Relaxed structures: Pm-3m HoTl(100) on Fm-3m TiN(100)

5 cells of HoTl(100) on 8 of TiN(100), with [02-1] along [001]; the film is strained by +1.5% and +1.5% in the plane and −2.6% along its normal. The learned potential PET-MAD placed the film on the substrate, for up to three pairs of terminations. DFT then relaxed up to 6 Å on each side of the interface, with the rest of the substrate held and the rest of the film rigid, and the same atoms of each slab alone.

The strained slab of Pm-3m HoTl(100) alone (20 Ho and 20 Tl atoms), relaxed in r2SCAN+rVV10:
40
Lattice="5.9858 5.9858 0 -5.9858 5.9858 0 0 0 25.92" pbc="T T F"
Ho 2.691 3.309 6.726
Ho -0.901 4.507 6.726
Ho -4.492 5.704 6.726
Ho 3.888 6.901 6.726
Ho 0.296 8.098 6.726
Tl 0.296 2.113 8.354
Tl -3.295 3.31 8.353
Tl 1.494 5.704 8.354
Tl -2.098 6.901 8.354
Tl -0.901 10.493 8.354
Ho 2.691 3.31 10.292
Ho -0.901 4.507 10.292
Ho -4.492 5.704 10.292
Ho 3.888 6.902 10.292
Ho 0.297 8.098 10.292
Tl 0.297 2.113 12.098
Tl -3.295 3.311 12.098
Tl 1.494 5.705 12.098
Tl -2.098 6.902 12.098
Tl -0.901 10.494 12.098
Ho 2.691 3.311 13.915
Ho -0.901 4.508 13.915
Ho -4.492 5.705 13.915
Ho 3.888 6.902 13.915
Ho 0.297 8.099 13.915
Tl 0.302 2.116 15.814
Tl -3.29 3.313 15.814
Tl 1.499 5.707 15.814
Tl -2.093 6.904 15.814
Tl -0.896 10.496 15.814
Ho 2.691 3.31 17.639
Ho -0.901 4.507 17.639
Ho -4.492 5.704 17.639
Ho 3.888 6.901 17.639
Ho 0.296 8.098 17.639
Tl 0.298 2.111 19.329
Tl -3.293 3.308 19.329
Tl 1.496 5.702 19.329
Tl -2.096 6.899 19.329
Tl -0.899 10.491 19.329

The interface (20 Ho, 48 N, 48 Ti and 20 Tl atoms), relaxed in r2SCAN+rVV10:
136
Lattice="5.9858 5.9858 0 -5.9858 5.9858 0 0 0 40.32" pbc="T T F"
N -2.991 2.993 7.035
N 0.001 2.993 7.035
N -5.984 5.985 7.035
N -2.992 5.985 7.035
N 0.001 5.985 7.035
N 2.994 5.985 7.035
N -2.992 8.978 7.035
N 0.001 8.978 7.035
Ti -1.496 4.487 7.217
Ti 1.496 4.487 7.217
Ti -4.489 7.48 7.217
Ti -1.496 7.48 7.217
Ti 1.496 7.48 7.217
Ti 4.489 7.48 7.217
Ti -1.496 10.473 7.217
Ti 1.496 10.473 7.217
Ti -0.002 2.991 9.218
Ti 2.991 2.991 9.218
N -1.497 4.488 9.198
N 1.496 4.488 9.198
Ti -2.995 5.984 9.218
Ti -0.002 5.984 9.218
Ti 2.991 5.984 9.218
Ti 5.984 5.984 9.218
N -4.49 7.481 9.198
N -1.497 7.481 9.198
N 1.496 7.481 9.198
N 4.489 7.481 9.198
Ti -0.002 8.977 9.218
Ti 2.991 8.977 9.218
N -1.497 10.473 9.198
N 1.496 10.473 9.198
Ti 1.494 1.496 11.298
N -0.001 2.992 11.328
N 2.992 2.992 11.328
Ti -1.499 4.489 11.298
Ti 1.494 4.489 11.298
Ti 4.487 4.489 11.298
N -2.993 5.984 11.328
N -0.001 5.984 11.328
N 2.992 5.984 11.328
N 5.985 5.984 11.328
Ti -1.499 7.482 11.298
Ti 1.494 7.482 11.298
Ti 4.487 7.482 11.298
N -0.001 8.977 11.328
N 2.992 8.977 11.328
Ti 1.494 10.475 11.298
N -1.497 1.497 13.402
N 1.497 1.498 13.406
Ti -2.974 2.994 13.45
Ti -0.021 2.993 13.45
N -1.498 4.488 13.402
N 1.496 4.487 13.406
N -1.496 7.485 13.413
N 1.494 7.484 13.406
N -1.499 10.472 13.414
N 1.493 10.474 13.405
Ti -2.982 5.975 13.451
Ti -0.014 5.978 13.451
Ti 3.004 5.991 13.452
Ti 5.974 5.996 13.451
Ti -2.99 8.973 13.456
Ti -0.004 8.984 13.456
Ti 1.491 1.49 15.543
Ti -4.485 4.496 15.54
Ti -1.492 4.493 15.522
Ti 1.497 4.494 15.54
Ti 4.488 4.497 15.547
Ti -1.496 7.474 15.547
Ti 1.495 7.478 15.542
Ti 4.482 7.478 15.524
N 0.001 2.992 15.577
N 2.99 2.99 15.583
N -2.993 5.987 15.584
N 0.004 5.985 15.587
N 2.987 5.986 15.588
N 5.984 5.985 15.584
N 0.002 8.982 15.583
N 2.99 8.98 15.577
Ti 0.002 0.032 17.623
Ti -2.971 2.982 17.615
Ti -0.021 3.008 17.616
Ti 2.97 2.987 17.602
N -4.492 4.505 17.642
N 1.5 4.472 17.64
Ti -2.995 5.954 17.625
Ti 0 5.983 17.634
Ti 2.991 5.991 17.632
N -4.487 7.469 17.64
N 1.492 7.498 17.639
Ti 0.024 8.983 17.602
N -1.487 4.491 17.665
N 4.473 4.483 17.662
N -1.479 7.49 17.659
N 4.478 7.48 17.661
Tl 0.481 2.397 20.443
Tl 1.489 5.968 20.405
Tl -2.195 7.259 20.373
Tl -0.833 10.638 20.376
Tl 2.479 9.461 20.453
Ho -0.969 4.766 21.869
Ho 3.938 7.124 21.916
Ho -4.498 5.942 22.086
Ho 2.742 3.611 22.163
Ho 0.204 8.299 22.172
Tl 0.245 2.412 23.893
Tl -3.263 3.509 23.893
Tl 1.479 5.952 23.921
Tl -2.136 7.101 23.967
Tl -0.885 10.782 23.975
Ho 2.68 3.557 25.772
Ho -0.912 4.754 25.772
Ho -4.503 5.952 25.772
Ho 3.877 7.149 25.772
Ho 0.286 8.346 25.772
Tl 0.286 2.36 27.589
Tl -3.306 3.557 27.589
Tl 1.483 5.951 27.589
Tl -2.109 7.149 27.589
Tl -0.912 10.74 27.589
Ho 2.678 3.556 29.435
Ho -0.914 4.753 29.435
Ho -4.505 5.95 29.435
Ho 3.875 7.147 29.435
Ho 0.283 8.345 29.435
Tl 0.282 2.356 31.408
Tl -3.309 3.553 31.408
Tl 1.48 5.948 31.408
Tl -2.112 7.145 31.408
Tl -0.915 10.736 31.408
Ho 2.672 3.546 33.087
Ho -0.92 4.744 33.087
Ho -4.511 5.941 33.087
Ho 3.869 7.138 33.087
Ho 0.277 8.335 33.087

The strained slab of Pm-3m HoTl(100) alone (20 Ho and 20 Tl atoms), relaxed in r2SCAN+rVV10:
40
Lattice="5.9858 5.9858 0 -5.9858 5.9858 0 0 0 25.92" pbc="T T F"
Tl 0.29 2.358 6.625
Tl -3.301 3.556 6.625
Tl 1.487 5.95 6.625
Tl -2.104 7.147 6.625
Tl -0.907 10.739 6.625
Ho 2.684 3.556 8.277
Ho -0.908 4.753 8.277
Ho -4.499 5.951 8.277
Ho 3.881 7.148 8.277
Ho 0.29 8.345 8.277
Tl 0.291 2.36 10.142
Tl -3.301 3.557 10.142
Tl 1.488 5.951 10.142
Tl -2.104 7.148 10.142
Tl -0.906 10.74 10.142
Ho 2.685 3.557 12.012
Ho -0.907 4.754 12.012
Ho -4.498 5.951 12.012
Ho 3.882 7.148 12.012
Ho 0.29 8.345 12.012
Tl 0.29 2.36 13.829
Tl -3.301 3.557 13.829
Tl 1.487 5.951 13.829
Tl -2.104 7.148 13.829
Tl -0.907 10.74 13.829
Ho 2.682 3.556 15.676
Ho -0.909 4.753 15.676
Ho -4.501 5.95 15.676
Ho 3.879 7.147 15.676
Ho 0.288 8.344 15.676
Tl 0.287 2.356 17.648
Tl -3.304 3.553 17.648
Tl 1.484 5.947 17.648
Tl -2.107 7.145 17.648
Tl -0.91 10.736 17.648
Ho 2.676 3.546 19.327
Ho -0.915 4.743 19.327
Ho -4.507 5.94 19.327
Ho 3.873 7.138 19.327
Ho 0.282 8.335 19.327
